Relaxed structures from a DFT study of interstitial H in amorphous In-Zn oxide (In:Zn = 1:2)

They can include metastable forms and reference structures, such as a clean host or a free molecule. Learned potentials proposed many of the starting structures, and made any amorphous part.

A periodic cell (HIn24O84Zn48, charge -1), relaxed in r2SCAN:
157
Lattice="12.4766 0 0 0 12.4766 0 0 0 12.4766" pbc="T T T"
Zn 2.701 7.866 0.038
O 8.707 0.548 0.228
O 2.705 9.836 0.257
O 9.446 9.302 0.42
In 0.724 10.54 0.443
In 6.579 0.02 0.626
O 11.908 6.442 0.71
O 11.522 11.809 0.738
O 11.705 2.303 0.832
O 9.235 6.579 0.895
In 7.286 9.221 0.854
Zn 10.477 5.154 1.025
Zn 9.374 2.274 1.163
O 1.6 4.407 1.313
In 7.39 5.739 1.331
O 5.17 9.297 1.271
O 4.458 12.233 1.349
Zn 10.717 8.067 1.438
In 9.629 11.385 1.385
O 4.45 3.058 1.648
O 0.093 8.912 1.622
In 3.537 5.056 1.737
O 2.884 7.104 1.785
Zn 3.678 10.495 1.847
Zn 0.871 7.053 1.875
O 8.071 3.773 1.978
O 5.447 5.898 1.952
O 7.662 10.994 2.028
In 0.066 3.518 2.275
Zn 6.239 3.055 2.544
O 9.891 1.041 2.617
O 6.67 1.131 2.585
In 4.922 7.778 2.662
O 0.946 11.44 2.663
O 7.135 8.12 2.813
In 11.862 0.339 2.939
O 10.883 4.584 2.866
Zn 3.086 2.357 3.053
O 1.045 1.964 3.218
Zn 5.205 0.066 3.27
O 10.681 10.943 3.304
O 10.625 7.896 3.404
Zn 12.237 9.699 3.388
Zn 8.242 0.994 3.676
Zn 8.988 4.085 3.676
O 3.263 9.866 3.657
Zn 7.193 10.001 3.674
O 3.146 4.231 3.76
O 0.882 6.757 3.81
Zn 8.75 7.619 3.87
O 3.55 0.722 4.044
Zn 2.224 11.661 4.022
O 6.32 4.061 4.178
In 11.317 6.172 4.412
O 4.153 6.996 4.41
Zn 2.264 8.191 4.405
O 5.893 11.106 4.509
Zn 4.781 5.014 4.603
Zn 1.732 5.205 4.587
O 9.105 5.803 4.643
O 8.693 2.618 4.899
Zn 9.607 10.788 4.881
O 8.425 9.226 4.987
O 11.729 1.007 5.132
Zn 0.675 2.4 5.111
O 0.686 9.357 5.143
O 12.472 4.303 5.179
Zn 4.417 10.146 5.278
O 8.479 12.345 5.287
Zn 6.823 2.959 5.647
Zn 9.891 1.342 5.691
O 1.757 12.013 5.94
O 5.794 1.417 6.062
In 3.756 0.956 6.162
O 2.264 2.516 6.262
O 2.277 5.96 6.292
O 3.358 8.886 6.315
Zn 11.526 8.97 6.254
Zn 8.472 5.306 6.389
Zn 4.267 6.897 6.386
O 11.43 7.068 6.398
Zn 12.259 12.086 6.381
O 10.82 10.765 6.485
In 6.661 12.038 6.49
O 4.699 4.932 6.657
Zn 7.684 8.746 6.682
O 4.514 11.496 6.791
In 1.802 10.163 6.936
Zn 2.921 4.224 7.008
Zn 11.775 4.163 6.961
O 5.901 7.897 7.214
O 7.349 3.956 7.285
In 0.952 6.985 7.423
O 8.563 7.053 7.4
O 9.966 4.42 7.514
O 7.811 10.539 7.522
O 9.761 1.094 7.636
Zn 1.437 1.41 7.796
Zn 9.52 11.529 7.803
Zn 8.834 2.851 7.99
O 0.35 8.922 8.005
O 0.027 2.73 8.123
Zn 4.332 8.729 8.162
Zn 5.695 4.375 8.259
O 3.262 1.083 8.361
O 0.236 12.411 8.365
O 12.308 5.59 8.454
In 10.271 6.324 8.487
O 2.792 7.534 8.594
Zn 11.317 1.29 8.792
O 6.352 12.425 8.802
In 7.038 7.137 8.905
O 2.47 10.513 8.908
In 4.274 11.742 8.932
O 2.675 4.304 9.003
Zn 0.756 4.098 9.282
O 5.227 9.808 9.431
O 5.47 5.948 9.539
In 11.229 9.466 9.529
Zn 3.484 2.556 9.576
O 5.345 3.1 9.689
In 7.201 10.588 9.668
O 8.301 2.395 9.833
Zn 1.727 8.794 9.838
Zn 6.45 1.505 9.862
O 8.052 8.675 9.877
O 9.062 11.765 9.852
O 8.598 5.897 9.974
Zn 1.162 11.609 9.97
In 3.316 6.125 10.059
O 10.909 7.379 10.297
H 9.673 11.148 10.295
O 11.081 1.48 10.675
O 0.393 9.927 10.808
Zn 9.183 0.989 10.912
In 8.118 4.126 10.915
O 1.624 7.161 11.013
O 4.153 11.83 10.982
O 0.312 4.396 11.108
Zn 12.364 6.41 11.311
O 4.248 7.799 11.3
In 9.044 7.594 11.418
O 3.049 2.284 11.493
Zn 11.375 3.215 11.534
Zn 5.576 6.395 11.587
In 4.642 9.885 11.572
O 6.237 1.589 11.81
O 6.684 10.69 11.811
O 1.368 12.377 11.773
O 3.694 4.995 11.902
In 4.972 3.205 11.998
Zn 1.955 3.817 11.998
O 6.547 4.677 12.095
Zn 3.24 0.429 12.246
Zn 12.201 0.796 12.161
O 9.692 3.802 12.245
O 7.058 7.41 12.287

A periodic cell (HIn24O84Zn48, charge -1), relaxed in HSE06:
157
Lattice="12.4766 0 0 0 12.4766 0 0 0 12.4766" pbc="T T T"
Zn 2.722 7.863 0.026
O 8.703 0.542 0.231
O 2.699 9.832 0.255
O 9.426 9.287 0.419
In 0.717 10.528 0.411
In 6.579 0.014 0.632
O 11.916 6.451 0.715
O 11.503 11.761 0.71
O 11.707 2.29 0.83
O 9.221 6.566 0.868
In 7.273 9.215 0.851
Zn 10.478 5.169 1.04
Zn 9.378 2.269 1.159
O 1.621 4.365 1.313
In 7.391 5.722 1.304
O 5.162 9.269 1.272
Zn 10.718 8.071 1.437
In 9.625 11.377 1.382
O 4.468 12.214 1.351
O 4.452 3.066 1.64
O 0.097 8.929 1.62
In 3.54 5.049 1.729
O 2.888 7.085 1.767
Zn 3.681 10.475 1.841
O 5.457 5.879 1.934
Zn 0.871 7.075 1.887
O 8.079 3.785 1.981
O 7.666 10.982 2.014
In 0.07 3.506 2.251
Zn 6.243 3.053 2.543
O 9.896 1.04 2.615
O 6.672 1.126 2.581
In 4.942 7.744 2.644
O 0.914 11.476 2.684
O 7.128 8.121 2.81
O 10.912 4.578 2.865
In 11.837 0.345 2.974
Zn 3.074 2.375 3.063
O 1.025 1.979 3.228
Zn 5.199 0.068 3.266
O 10.663 10.947 3.301
O 10.609 7.867 3.388
Zn 12.264 9.754 3.371
Zn 8.243 0.991 3.676
Zn 8.997 4.084 3.682
O 3.241 9.909 3.664
Zn 7.185 9.994 3.666
O 3.14 4.25 3.752
O 0.883 6.774 3.813
Zn 8.745 7.611 3.876
Zn 2.211 11.69 4.03
O 3.553 0.74 4.053
O 6.306 4.045 4.18
In 11.323 6.178 4.407
O 4.172 7.013 4.4
Zn 2.274 8.212 4.41
O 5.897 11.108 4.509
Zn 4.774 5.006 4.609
Zn 1.725 5.221 4.588
O 9.117 5.793 4.655
O 8.697 2.61 4.895
Zn 9.6 10.78 4.888
O 8.413 9.22 4.986
O 11.722 1.009 5.144
Zn 0.664 2.418 5.116
O 0.69 9.376 5.139
O 12.468 4.316 5.196
Zn 4.408 10.165 5.269
O 8.472 12.342 5.293
Zn 6.829 2.956 5.648
Zn 9.879 1.331 5.707
O 1.75 12.008 5.958
O 5.798 1.411 6.076
In 3.768 0.965 6.165
O 2.276 2.514 6.256
O 2.273 5.965 6.294
O 3.364 8.892 6.311
Zn 11.547 8.97 6.255
Zn 8.494 5.313 6.41
Zn 4.271 6.902 6.38
O 11.449 7.064 6.382
Zn 12.251 12.081 6.388
O 10.813 10.759 6.484
In 6.653 12.035 6.485
O 4.697 4.938 6.657
Zn 7.689 8.752 6.693
O 4.516 11.51 6.787
In 1.813 10.158 6.928
Zn 2.919 4.232 7.013
Zn 11.771 4.188 6.978
O 5.907 7.895 7.229
O 7.355 3.955 7.283
In 0.95 6.983 7.415
O 8.575 7.059 7.426
O 7.796 10.551 7.524
O 9.967 4.432 7.557
O 9.764 1.102 7.651
Zn 1.444 1.406 7.782
Zn 9.512 11.527 7.806
Zn 8.83 2.857 8.013
O 0.371 8.915 7.993
O 0.044 2.743 8.12
Zn 4.335 8.735 8.165
Zn 5.702 4.379 8.258
O 3.269 1.086 8.358
O 0.24 12.42 8.367
O 12.305 5.615 8.463
In 10.265 6.326 8.519
O 2.802 7.522 8.583
Zn 11.335 1.304 8.791
O 6.341 12.422 8.815
In 7.04 7.141 8.909
O 2.479 10.509 8.888
In 4.274 11.745 8.925
O 2.679 4.311 9.009
Zn 0.758 4.119 9.279
O 5.224 9.822 9.43
O 5.478 5.956 9.537
In 11.229 9.463 9.526
Zn 3.495 2.559 9.575
O 5.348 3.103 9.688
In 7.186 10.589 9.669
Zn 1.729 8.784 9.817
Zn 6.448 1.509 9.872
O 8.298 2.407 9.858
O 8.019 8.675 9.893
O 9.044 11.752 9.86
O 8.592 5.901 9.985
In 3.325 6.13 10.05
Zn 1.17 11.596 9.961
O 10.896 7.374 10.31
H 9.652 11.132 10.29
O 11.08 1.474 10.675
O 0.4 9.915 10.792
Zn 9.188 0.976 10.91
In 8.144 4.136 10.926
O 1.637 7.151 11.002
O 4.121 11.807 10.966
O 0.315 4.386 11.107
Zn 12.374 6.411 11.318
O 4.255 7.811 11.279
In 9.031 7.603 11.419
O 3.064 2.285 11.491
Zn 11.382 3.2 11.539
Zn 5.574 6.387 11.583
In 4.637 9.887 11.565
O 6.205 1.565 11.818
O 6.664 10.684 11.817
O 1.358 12.367 11.774
O 3.713 5.001 11.889
In 4.977 3.201 11.997
Zn 1.97 3.823 11.986
O 6.56 4.656 12.084
Zn 3.238 0.423 12.232
Zn 12.179 0.766 12.168
O 9.705 3.806 12.249
O 7.05 7.404 12.294
